Relaxed surfaces of PbBi6P4O20 (P-1)

Miller indices refer to the conventional cell with roughly a = 7.0 Å, b = 7.6 Å, c = 9.2 Å, alpha = 107.3°, beta = 93.3°, gamma = 112.2°. A slab's termination, or an adsorbate's site, needn't be the most stable one. Unless it was free, the lattice is the bulk crystal's, which may come from another functional.

A (-211) slab (24 Bi, 80 O, 16 P and 4 Pb atoms), relaxed in r2SCAN:
124
Lattice="10.1639 0 0 4.2447 12.928 0 0 0 27.4073" pbc="T T F"
O 9.129 9.264 7.209
O 4.566 6.669 7.769
Pb 8.606 7.199 8.05
O 6.693 4.291 8.147
O 6.56 8.258 8.068
O 3.65 2.375 8.217
O 2.134 4.792 8.152
O 11.248 7.159 8.33
O 0.324 0.309 8.386
O 8.587 2.571 8.477
P 9.259 10.061 8.504
O 10.649 10.729 8.61
P 5.36 7.604 8.722
O 8.184 11.16 8.68
Bi 8.466 0.278 8.766
Bi 12.466 9.262 8.766
Bi 4.648 0.648 8.929
Bi 4.502 4.741 8.898
Bi 1.61 2.389 9.002
P 11.671 5.876 9.049
P 7.382 3.304 9.095
Bi 5.725 11.468 9.108
O 4.47 8.724 9.299
O 6.336 2.23 9.539
O 2.567 0.402 9.645
O 9.102 8.965 9.635
O 13.389 11.169 9.611
O 10.468 5.282 9.796
O 5.79 6.62 9.871
O 2.681 6.254 10.024
O 7.782 4.017 10.421
O 2.851 3.162 10.718
O 8.541 0.633 10.894
O 12.055 9.056 10.854
O 4.864 0.529 11.182
O 10.618 2.072 11.174
O 5.869 11.31 11.309
O 10.51 11.359 11.442
O 4.67 4.603 11.537
O 8.352 6.892 11.557
Bi 12.767 10.928 11.812
P 9.477 1.377 11.912
Bi 9.533 5.04 11.871
P 3.356 3.888 11.985
Bi 2.69 7.158 12.039
Bi 9.458 8.786 11.956
O 6.908 9.13 12.087
Pb 2.496 0.669 12.221
Bi 6.481 2.902 12.191
Bi 6.326 6.756 12.175
P 9.793 12.481 12.195
O 10.786 7.015 12.386
O 4.442 9.501 12.36
P 5.825 10.179 12.396
O 2.352 4.912 12.525
O 8.631 2.412 12.681
O 10.026 0.324 12.879
O 7.22 4.842 12.928
O 6.556 0.378 13.011
O 3.701 2.8 13.018
O 8.665 11.935 13.079
O 11.68 9.666 13.642
O 6.028 10.858 13.765
O 9.042 8.589 14.328
O 9.761 4.797 14.389
O 6.907 7.218 14.397
O 6.243 2.755 14.48
O 3.436 7.272 14.528
O 4.832 5.184 14.726
O 0.946 2.685 14.882
O 2.677 0.582 15.021
P 11.882 10.345 15.011
O 13.265 11.023 15.048
Bi 7.136 0.841 15.232
Bi 6.982 4.695 15.216
Pb 10.966 6.927 15.187
P 7.914 8.043 15.212
O 10.8 11.394 15.32
Bi 0.608 0.439 15.369
P 10.106 3.709 15.422
Bi 3.93 2.557 15.537
P 3.986 6.22 15.495
Bi 8.25 11.739 15.452
Bi 4.94 9.597 15.596
O 5.111 0.705 15.85
O 8.792 2.994 15.87
O 7.197 9.166 15.965
O 11.838 9.214 16.098
O 2.844 5.524 16.233
O 8.598 7.068 16.226
O 4.921 6.964 16.514
O 5.653 11.469 16.553
O 10.612 4.435 16.689
O 5.68 3.58 16.986
O 0.618 1.343 17.383
O 7.673 0.977 17.536
O 2.995 2.315 17.611
O 10.896 7.195 17.762
O 4.318 9.356 17.796
O 8.606 11.559 17.772
O 7.126 5.367 17.868
O 13.237 11.801 18.108
P 6.08 4.292 18.312
Bi 11.982 9.057 18.299
P 1.792 1.721 18.358
Bi 11.852 5.208 18.405
Bi 8.96 2.856 18.509
Bi 8.815 6.949 18.479
Bi 4.997 7.319 18.641
Bi 5.241 11.263 18.641
O 9.523 9.364 18.727
P 12.347 12.921 18.685
O 7.058 9.796 18.797
O 4.875 5.026 18.93
P 8.449 10.463 18.903
O 2.975 7.287 19.021
O 2.214 0.438 19.078
O 9.813 5.222 19.19
O 1.165 2.804 19.255
O 6.77 3.306 19.26
O 11.147 12.266 19.339
Pb 4.857 0.397 19.357
O 8.896 0.927 19.638
O 8.579 11.261 20.199

A (001) slab (24 Bi, 80 O, 16 P and 4 Pb atoms), relaxed in r2SCAN:
124
Lattice="7.636 0 0 -2.3945 12.9794 0 0 0 31.7488" pbc="T T F"
Pb 0.169 0.079 7.431
O 4.65 4.271 7.859
O -0.914 11.093 7.912
O 3.79 8.974 8.006
O 1.035 2.103 8.145
Bi -0.564 3.844 8.413
Bi 2.141 10.173 8.351
O -1.244 7.535 8.649
O 3.294 12.367 8.592
O 3.687 0.924 8.665
O 0.608 5.833 8.812
O 6.039 1.8 9.188
P 4.22 4.677 9.243
P 5.044 0.624 9.298
O 1.088 8.302 9.303
O 3.684 6.095 9.419
P 0.049 7.146 9.372
P -0.981 11.214 9.43
Bi 4.583 8.159 9.711
O -1.556 12.652 9.693
Bi 2.05 1.809 9.919
O 3.189 3.748 9.94
O 5.591 4.56 10.087
O 5.731 10.218 10.142
O 0.438 11.095 10.052
O 0.322 3.483 10.421
O 2.839 10.048 10.395
O 4.877 0.322 10.814
O -0.192 6.938 10.905
Bi 1.32 5.2 11.558
Bi 1.103 9.452 11.599
Bi 3.94 11.623 11.605
Bi 6.189 2.959 11.652
O 0.152 1.233 12.272
O 2.699 7.757 12.255
O -0.493 4.654 12.718
O 4.353 4.399 12.784
O -0.733 10.914 12.826
O 2.099 11.123 12.761
Bi 5.551 6.374 13.029
O 1.991 3.583 13.11
Bi 0.518 12.834 13.057
O 4.574 10.026 13.199
O 3.951 2.026 13.432
O -1.054 8.518 13.467
P 3.434 3.471 13.621
P 2.453 7.422 13.746
P -1.601 9.949 13.671
P -0.145 0.931 13.759
O 1.341 6.34 13.778
O 3.971 12.845 13.789
O 1.145 0.429 14.442
O 6.959 2.216 14.438
O 3.76 6.909 14.386
O 1.935 8.679 14.48
O 6.193 5.855 14.991
O 1.193 12.372 15.012
O 3.519 3.818 15.115
Bi 0.238 4.396 15.103
Bi 2.852 10.851 15.083
O -1.493 10.288 15.164
Pb 4.89 1.627 15.848
Pb -0.117 8.165 15.901
Bi 4.536 5.396 16.645
O 1.255 5.974 16.633
O 3.871 12.483 16.585
O 1.186 10.399 16.736
Bi -0.473 11.92 16.665
O 6.216 3.937 16.758
O 2.839 1.113 17.268
O 5.451 7.576 17.311
O 3.629 9.363 17.307
O 1.014 2.883 17.363
P 2.32 2.369 18.002
O 3.432 3.452 17.971
P 4.918 8.861 17.99
O -1.592 9.926 17.96
P 1.339 6.321 18.128
P 3.98 12.822 18.078
O 5.828 1.274 18.282
O 0.822 7.766 18.317
O -2.196 12.746 18.55
O 2.782 6.209 18.639
Bi 6.858 3.418 18.719
Bi 1.861 9.937 18.692
O 3.111 11.857 18.923
O 5.266 5.138 19.03
O 0.42 5.393 18.964
O 0.279 11.648 18.988
O 2.074 2.035 19.493
O 4.621 8.559 19.477
Bi 6.22 6.833 20.096
Bi -1.562 11.148 20.144
Bi 3.67 0.34 20.15
Bi 3.453 4.592 20.191
O 4.965 2.854 20.844
O -0.104 9.47 20.935
O 4.451 6.309 21.328
O -0.46 12.724 21.354
O 4.284 12.553 21.607
O -0.818 5.232 21.661
O 1.941 11.676 21.697
O 1.584 6.044 21.808
Bi 2.723 7.983 21.829
Bi 0.19 1.633 22.038
O 3.935 10.119 22.056
O 1.089 3.696 22.329
P 3.36 11.557 22.319
O 3.685 1.49 22.446
P 4.724 2.646 22.377
P 0.553 5.114 22.505
P -0.271 9.168 22.451
O -1.266 7.991 22.561
O 4.166 3.959 22.937
O 6.017 2.256 23.1
O 1.086 8.868 23.084
O -0.916 10.404 23.156
Bi 5.337 5.948 23.336
Bi 0.238 12.599 23.398
O 3.739 7.689 23.604
O 0.983 0.818 23.743
O 3.293 11.679 23.837
O 0.123 5.521 23.89
Pb 4.604 9.713 24.318

A (1-22) slab (24 Bi, 80 O, 16 P and 4 Pb atoms), relaxed in r2SCAN with the first 64 atoms held:
124
Lattice="10.07 0 0 0.9644 13.1632 0 0 0 29.6388" pbc="T T F"
O 1.069 4.385 11.497
O 3.916 4.688 11.678
O 10.063 9.323 11.998
O 8.114 3.546 12.176
O 3.237 8.293 12.226
O 10.764 12.142 12.441
O 8.773 7.241 12.526
O 3.845 11.714 12.467
O 5.431 7.111 12.601
O 3.887 2.396 12.688
Bi 10.031 2.82 12.714
O 8.267 12.365 12.763
Bi 2.063 10.336 12.879
P 4.035 3.898 13.001
P 9.356 8.535 13.131
Bi 6.246 11.102 13.116
Pb 6.359 1.661 13.204
Bi 7.436 5.383 13.291
P 4.326 7.95 13.276
P 9.647 12.587 13.406
Bi 1.549 6.149 13.528
O 5.415 4.12 13.644
Bi 2.686 0.502 13.693
O 8.83 0.926 13.719
O 8.251 9.374 13.807
O 9.837 4.771 13.94
O 4.908 9.244 13.881
O 2.918 4.343 13.966
O 10.444 8.192 14.181
O 5.568 12.939 14.231
O 3.619 7.162 14.409
O 9.766 11.797 14.729
O 2.542 12.1 14.91
O 7.725 3.572 15.23
O 6.74 10.958 15.408
O 0.9 2.542 15.458
O 1.508 5.963 15.699
O 8.426 6.391 15.673
O 3.093 1.36 15.832
O 6.436 1.49 15.758
O 2.514 9.808 15.919
Bi 8.658 10.232 15.945
O 5.929 6.614 15.995
Bi 9.795 4.585 16.111
P 2.661 11.31 16.233
Bi 3.908 5.351 16.348
P 7.018 2.784 16.363
Pb 4.985 9.073 16.435
P 1.988 2.199 16.508
Bi 6.063 12.795 16.523
P 7.31 6.836 16.638
Bi 9.281 0.398 16.76
Bi 1.313 7.914 16.925
O 4.041 11.532 16.875
O 5.913 3.623 17.038
O 7.457 8.338 16.951
O 2.571 3.493 17.113
O 1.544 11.755 17.198
O 8.463 12.183 17.172
O 8.107 2.441 17.412
O 3.231 7.188 17.463
O 1.281 1.411 17.641
O 7.428 6.046 17.961
O 10.275 6.349 18.141
Bi 7.727 11.664 7.597
O 9.433 10.797 8.187
O 6.295 10.401 8.495
O 1.471 2.06 8.909
O 4.67 1.103 8.955
O 2.149 4.869 9.282
O 7.795 12.973 9.297
O 1.154 13.058 9.253
O 5.3 4.339 9.355
O 6.297 8.093 9.501
O 9.621 5.048 9.568
Bi 3.471 3.166 9.837
P 0.763 1.182 9.917
P 6.377 9.593 9.855
P 5.674 0.629 9.99
Bi 7.506 3.751 9.986
Pb 9.003 7.568 10.149
P 0.952 5.241 10.195
Bi 10.049 11.44 10.204
Bi 3.821 11.882 10.309
Bi 5.037 6.364 10.428
O 9.667 1.905 10.648
O 1.067 6.714 10.61
O 7.676 9.888 10.586
O 6.366 1.827 10.696
O 5.163 10.036 10.695
O 2.017 10.672 10.696
O 1.81 0.726 11.002
O 6.984 5.61 11.013
O 5.954 12.932 11.074
O 4.36 5.124 18.625
O 9.534 10.008 18.637
O 6.354 10.966 18.565
O 9.327 0.062 18.943
O 6.181 0.698 18.943
O 4.978 8.907 18.943
O 10.277 4.02 19.029
O 1.677 8.829 18.991
O 3.668 0.846 19.053
Bi 6.307 4.37 19.211
Bi 8.487 12.015 19.33
P 10.392 5.493 19.444
Bi 2.259 12.457 19.435
Pb 2.341 3.166 19.49
P 5.67 10.105 19.648
Bi 3.838 6.983 19.652
P 10.581 9.552 19.722
P 4.967 1.141 19.784
Bi 7.873 7.568 19.802
O 5.047 2.641 20.138
O 1.723 5.686 20.071
O 6.044 6.395 20.284
O 4.514 10.924 20.342
O 9.195 5.865 20.356
O 1.085 10.839 20.386
O 9.873 8.674 20.729
O 6.674 9.631 20.683
O 5.05 0.333 21.144
O 2.876 13.1 21.452
Bi 4.582 12.233 22.041

A (1-11) slab (24 Bi, 80 O, 16 P and 4 Pb atoms), relaxed in r2SCAN with the first 46 atoms held:
124
Lattice="10.07 0 0 -2.7468 16.1719 0 0 0 24.9819" pbc="T T F"
O 1.748 2.397 10.776
O 8.114 5.423 10.796
O 0.374 10.483 10.776
O 6.74 13.509 10.796
Bi 2.922 0.264 10.994
Bi 1.549 8.35 10.994
Bi 7.436 7.553 11.084
Bi 6.063 15.639 11.084
O 4.992 1.544 11.398
P 4.035 6.076 11.411
O 3.619 9.63 11.398
P 2.661 14.162 11.411
Bi -0.039 4.972 11.579
Bi -1.412 13.058 11.579
O 3.887 4.574 11.724
O 2.514 12.66 11.724
O 5.415 6.536 11.912
O -0.233 7.251 11.923
O 4.041 14.622 11.912
O -1.607 15.337 11.923
O 2.918 6.869 12.118
O 1.544 14.955 12.118
Pb 6.359 4.106 12.491
Pb 4.985 12.192 12.491
O 9.8 1.342 12.864
O 8.426 9.428 12.864
O 2.881 0.961 13.058
O 7.303 1.676 13.07
O 1.508 9.047 13.058
O 5.929 9.762 13.07
O 8.83 3.638 13.258
O 7.457 11.724 13.258
Bi 2.686 3.239 13.403
Bi 1.313 11.325 13.403
P 8.683 2.136 13.571
O 7.725 6.668 13.584
P 7.31 10.222 13.571
O 6.352 14.754 13.584
Bi 5.281 0.659 13.898
Bi 3.908 8.745 13.898
Bi -0.275 7.948 13.988
Bi -1.648 16.034 13.988
O 4.604 2.788 14.186
O 0.9 5.815 14.205
O 3.231 10.874 14.186
O -0.474 13.901 14.205
Pb 0.557 0.211 7.441
O 2.105 5.365 7.59
O 0.803 13.457 7.583
O -1.786 13.889 7.79
O 5.074 4.895 7.857
O -0.428 5.59 8.013
Bi 4.979 7.02 8.131
O 3.929 12.959 8.139
Bi 3.619 15.074 8.211
O -0.183 15.712 8.157
O 1.226 2.462 8.296
P -0.358 14.167 8.294
P 0.982 6.05 8.442
O -0.054 10.77 8.385
O 1.177 7.532 8.513
Bi 3.389 4.038 8.825
Bi 7.722 4.695 8.761
Bi 6.122 12.701 8.771
O 4.661 1.869 8.933
O 5.615 14.879 8.918
O 6.841 6.673 9.002
O 3.22 10.034 8.963
Bi 1.825 11.913 8.991
O 6.751 0.693 9.742
O 0.146 0.761 9.659
P 0.643 2.264 9.703
O 5.295 8.774 9.689
O -1.346 8.951 9.685
P -0.769 10.355 9.691
O -0.231 13.805 9.812
O 1.244 5.441 9.894
O 3.884 6.241 9.868
O 2.465 14.402 9.893
P 5.718 1.818 10.036
O -0.534 3.185 10.048
P 4.316 9.903 10.04
O -1.869 11.393 10.06
O 6.449 3.178 10.172
O 5.1 11.238 10.18
O 6.244 5.059 14.802
O 4.895 13.12 14.81
O 3.143 4.905 14.922
P 7.028 6.395 14.942
O 1.808 13.112 14.934
P 5.626 14.479 14.946
O 8.879 1.895 15.089
O 7.46 10.057 15.114
O 0.03 10.856 15.088
O 1.505 2.493 15.17
O 4.594 15.605 15.24
P 2.043 5.943 15.291
O 2.62 7.346 15.297
O 6.049 7.524 15.292
P 0.631 14.034 15.279
O 1.128 15.537 15.323
Bi -0.551 4.385 15.991
O 8.124 6.263 16.019
O 4.503 9.625 15.98
O 6.683 14.428 16.049
O 5.729 1.418 16.064
Bi 5.222 3.596 16.211
Bi 3.622 11.603 16.221
Bi 7.955 12.26 16.157
O 0.097 8.766 16.469
P 0.292 10.248 16.54
O 1.328 5.528 16.597
P 1.632 2.13 16.688
O 0.048 13.835 16.686
O 1.457 0.586 16.825
Bi 7.725 1.224 16.771
O 7.415 3.339 16.843
Bi 6.365 9.278 16.851
O 1.702 10.707 16.969
O 6.27 11.403 17.125
O 3.06 2.409 17.192
O 0.471 2.841 17.399
O -0.831 10.933 17.392
Pb 0.717 16.086 17.541

A (001) slab (12 Bi, 40 O, 8 P and 2 Pb atoms), relaxed in r2SCAN:
62
Lattice="6.9989 0 0 -2.8593 7.0805 0 0 0 31.5964" pbc="T T F"
Bi -1.485 6.556 7.503
O -0.607 4.739 7.699
O 3.086 6.992 7.948
O 1.233 2.285 8.226
Bi -0.992 2.817 8.49
O 2.906 0.524 8.695
O 3.606 2.953 8.953
P 2.449 1.963 9.107
P 3.266 6.713 9.439
O -2.264 6.12 9.502
O 2.322 5.686 10.074
O 6.074 0.958 10.23
O -0.665 3.623 10.48
O 2.065 1.956 10.61
Bi 0.082 5.745 10.936
Pb 3.601 3.916 11.405
Bi 0.168 2.154 11.997
O -1.829 5.986 12.232
O 1.005 4.321 12.35
O 4.909 2.2 12.777
O 1.061 6.938 12.886
P 3.937 1.269 13.535
O 2.533 1.914 13.509
P -2.208 5.93 13.729
O 3.664 4.896 13.887
O 0.176 0.234 14.203
Bi 1.223 5.003 14.353
O -0.981 5.49 14.559
O 0.262 3.023 14.695
O 4.356 1.115 15.015
Bi 1.417 1.483 15.668
Bi 5.349 3.196 15.929
O 2.41 3.564 16.581
O -0.494 1.656 16.902
O -2.111 6.269 17.037
Bi 2.684 6.757 17.244
O -0.409 4.445 17.393
O 0.243 6.864 17.709
P -0.884 5.83 17.868
O 4.233 2.765 18.088
P 2.829 3.411 18.061
O 2.846 4.821 18.71
O 1.858 2.479 18.819
O 5.762 0.358 19.247
O -1.263 5.773 19.365
Bi -0.401 2.525 19.599
Pb 3.165 0.763 20.192
Bi 3.825 6.014 20.66
O 4.701 2.723 20.986
O 0.432 1.056 21.116
O 0.692 3.721 21.366
O 1.585 6.074 21.522
O -0.828 5.639 22.094
P 0.641 5.047 22.158
P 4.317 2.716 22.49
O 3.16 1.726 22.644
O 3.86 4.155 22.901
Bi 0.759 1.862 23.106
O 5.533 2.395 23.37
O 0.821 4.767 23.648
O -2.485 7.02 23.898
Bi -1.607 5.203 24.093

A (001) slab (36 Bi, 120 O, 24 P and 6 Pb atoms), relaxed in r2SCAN with the first 76 atoms held:
186
Lattice="7.636 0 0 -2.3945 12.9794 0 0 0 40.3931" pbc="T T F"
O 6.202 5.856 15.01
O 1.187 12.346 15.01
O 3.528 3.823 15.133
Bi 0.239 4.352 15.139
O -1.487 10.312 15.133
Bi 2.86 10.842 15.139
Pb 4.894 1.651 15.874
Pb -0.121 8.141 15.874
Bi 4.534 5.44 16.61
O 1.245 5.969 16.615
Bi -0.481 11.929 16.61
O 3.866 12.459 16.615
O 6.207 3.935 16.739
O 1.191 10.425 16.739
O 2.807 1.098 17.251
O 1.005 2.89 17.321
O 5.428 7.588 17.251
O 3.626 9.38 17.321
P 2.296 2.36 17.978
O 3.428 3.421 17.959
P 4.917 8.85 17.978
O -1.588 9.91 17.959
P 1.324 6.311 18.113
P 3.944 12.801 18.113
O 5.819 1.26 18.305
O 0.804 7.749 18.305
O 2.78 6.212 18.609
O -2.235 12.701 18.609
Bi 6.842 3.459 18.705
Bi 1.826 9.948 18.705
O 0.433 5.354 18.938
O 3.054 11.844 18.938
O 5.284 5.135 19.039
O 0.269 11.625 19.039
O 2.012 2.04 19.468
O 4.632 8.53 19.468
Bi 3.467 4.608 20.12
Bi -1.548 11.098 20.12
Bi 3.579 0.345 20.273
Bi 6.2 6.835 20.273
O 5.035 2.914 20.925
O 0.02 9.403 20.925
O 4.383 6.308 21.354
O -0.632 12.798 21.354
O 1.598 6.089 21.455
O 4.219 12.578 21.455
Bi 0.205 1.495 21.688
Bi 2.826 7.985 21.688
O -0.749 5.232 21.784
O 1.872 11.721 21.784
O 1.228 3.694 22.088
O 3.849 10.184 22.088
P 0.708 5.132 22.28
P 3.328 11.622 22.28
O 3.619 1.533 22.434
P 4.75 2.593 22.415
O -1.396 8.023 22.434
P -0.265 9.083 22.415
O 6.042 2.063 23.073
O 4.24 3.855 23.142
O 1.026 8.553 23.073
O -0.775 10.345 23.142
O 0.84 1.018 23.654
O 3.461 7.508 23.654
O 0.786 5.474 23.778
Bi 5.133 6.004 23.783
O 3.407 11.963 23.778
Bi 0.118 12.493 23.783
Pb 2.152 3.302 24.519
Pb 4.773 9.792 24.519
Bi 6.807 0.601 25.254
O 3.519 1.131 25.26
Bi 1.792 7.091 25.254
O 6.139 7.62 25.26
O 3.465 5.587 25.384
O -1.55 12.076 25.384
Pb 0.176 0.07 7.438
O 4.665 4.259 7.864
O -0.904 11.085 7.912
O 3.804 8.96 8.01
O 1.042 2.094 8.15
Bi -0.552 3.84 8.419
Bi 2.154 10.158 8.354
O 3.303 12.362 8.608
O 3.695 0.918 8.667
O -1.23 7.524 8.654
O 0.619 5.82 8.809
O 6.044 1.796 9.209
P 4.231 4.668 9.246
P 5.048 0.618 9.31
O 1.103 8.288 9.304
O 3.691 6.085 9.416
P 0.063 7.132 9.374
P -0.969 11.202 9.43
Bi 4.595 8.146 9.716
O -1.54 12.641 9.698
Bi 2.059 1.802 9.923
O 3.203 3.735 9.944
O 0.451 11.077 10.049
O 5.6 4.558 10.094
O 5.74 10.207 10.139
O 0.328 3.472 10.43
O 2.854 10.033 10.397
O 4.871 0.319 10.825
O -0.176 6.922 10.908
Bi 6.196 2.943 11.647
Bi 1.326 5.19 11.583
Bi 1.118 9.442 11.602
Bi 3.946 11.611 11.611
O 0.154 1.231 12.295
O 2.724 7.749 12.267
O -0.493 4.64 12.727
O 4.355 4.396 12.797
O -0.728 10.914 12.795
O 2.1 11.12 12.754
Bi 5.568 6.353 13.031
Bi 0.543 12.819 13.044
O 1.998 3.569 13.13
O 4.582 10.013 13.177
O 3.966 2.023 13.458
O -1.041 8.52 13.46
P 3.442 3.466 13.638
P -1.594 9.951 13.646
P -0.14 0.911 13.778
O 1.347 6.336 13.776
P 2.466 7.412 13.754
O 3.977 12.826 13.803
O 3.768 6.886 14.399
O 1.153 0.402 14.451
O 6.969 2.189 14.477
O 1.953 8.666 14.495
O 0.078 2.777 25.898
O 2.698 9.254 25.916
O 0.878 11.041 25.943
O 5.899 4.557 25.995
P -0.434 4.031 26.639
O 0.684 5.107 26.618
P 2.172 10.532 26.615
O 3.296 11.597 26.59
P 3.625 1.492 26.747
P -1.411 7.977 26.755
O 3.072 2.923 26.933
O 5.701 9.42 26.935
O 5.085 1.43 27.216
O 0.033 7.874 27.264
Bi -0.906 11.604 27.349
Bi 4.099 5.09 27.362
O 7.568 0.323 27.639
O 2.759 0.529 27.598
O 5.313 7.047 27.596
O 2.524 6.803 27.666
O 6.943 3.694 28.126
O 1.877 10.213 28.098
Bi 3.472 8.5 28.746
Bi 0.913 2.001 28.792
Bi 0.705 6.253 28.81
Bi 3.327 12.811 28.782
O 2.207 4.521 29.485
O 4.796 11.124 29.568
O 6.814 1.41 29.996
O 1.703 7.971 29.963
O 1.58 0.366 30.344
O 3.927 1.236 30.254
O 4.067 6.885 30.299
O -1.172 7.708 30.449
Bi -0.028 9.642 30.47
Bi 5.072 3.298 30.677
O 1.177 11.781 30.695
P 3.001 0.241 30.963
P 1.968 4.311 31.019
O 5.977 5.358 30.977
O 0.929 3.155 31.089
P 5.437 6.775 31.147
P 4.62 10.825 31.083
O 3.624 9.647 31.184
O 1.412 5.623 31.584
O 3.261 3.919 31.739
O -1.663 10.525 31.726
O 3.97 12.06 31.785
Bi -0.123 1.285 32.04
Bi 2.584 7.604 31.974
O 0.989 9.35 32.244
O 5.864 2.483 32.383
O 2.935 0.358 32.482
O 5.002 7.184 32.529
Pb 1.855 11.373 32.955
